Relaxed crystal structures

Eu3Ga5 (Cmcm), relaxed in PBE:
{"group": "Cmcm", "cell": {"a": 4.561, "b": 10.925, "c": 15.169}, "sites": [["Eu", "4c", 0, 0.1276, 0.25], ["Eu", "8f", 0, 0.4095, 0.1091], ["Ga", "4c", 0, 0.8347, 0.25], ["Ga", "8f", 0, 0.1161, 0.0341], ["Ga", "8f", 0, 0.2937, 0.5989]]}

EuGa2 (P6/mmm), relaxed in PBE:
{"group": "P6/mmm", "cell": {"a": 4.319, "c": 4.45}, "sites": [["Eu", "1a", 0, 0, 0], ["Ga", "2d", "1/3", "2/3", 0.5]]}

EuGa4 (I4/mmm), relaxed in PBE:
{"group": "I4/mmm", "cell": {"a": 4.427, "c": 10.633}, "sites": [["Eu", "2a", 0, 0, 0], ["Ga", "4d", 0, 0.5, 0.25], ["Ga", "4e", 0, 0, 0.3832]]}

EuGa2 (Imma), relaxed in PBE:
{"group": "Imma", "cell": {"a": 4.596, "b": 7.529, "c": 7.747}, "sites": [["Eu", "4e", 0, 0.25, 0.5425], ["Ga", "8h", 0, 0.0583, 0.1621]]}

EuGa2 (P63/mmc), relaxed in PBE:
{"group": "P6_3/mmc", "cell": {"a": 4.564, "c": 7.511}, "sites": [["Eu", "2b", 0, 0, 0.25], ["Ga", "4f", "1/3", "2/3", 0.4632]]}

EuGa (Cmcm), relaxed in PBE:
{"group": "Cmcm", "cell": {"a": 4.02, "b": 12.031, "c": 4.492}, "sites": [["Eu", "4c", 0, 0.1504, 0.25], ["Ga", "4c", 0, 0.4347, 0.25]]}

Eu3Ga8 (Immm), relaxed in PBE:
{"group": "Immm", "cell": {"a": 4.387, "b": 4.349, "c": 25.756}, "sites": [["Eu", "2a", 0, 0, 0], ["Eu", "4j", 0.5, 0, 0.3525], ["Ga", "4i", 0, 0, 0.4515], ["Ga", "4j", 0.5, 0, 0.0947], ["Ga", "4j", 0.5, 0, 0.1918], ["Ga", "4i", 0, 0, 0.2496]]}

EuGa2 (Fd-3m), relaxed in PBE:
{"group": "Fd-3m", "origin": 2, "cell": {"a": 8.019}, "sites": [["Eu", "8a", 0.125, 0.125, 0.125], ["Ga", "16d", 0.5, 0.5, 0.5]]}

EuGa2 (I41/amd), relaxed in PBE:
{"group": "I4_1/amd", "origin": 1, "cell": {"a": 4.318, "c": 15.251}, "sites": [["Eu", "4a", 0, 0, 0], ["Ga", "8e", 0, 0, 0.4168]]}

EuGa (Pm-3m), relaxed in PBE:
{"group": "Pm-3m", "cell": {"a": 3.745}, "sites": [["Eu", "1a", 0, 0, 0], ["Ga", "1b", 0.5, 0.5, 0.5]]}
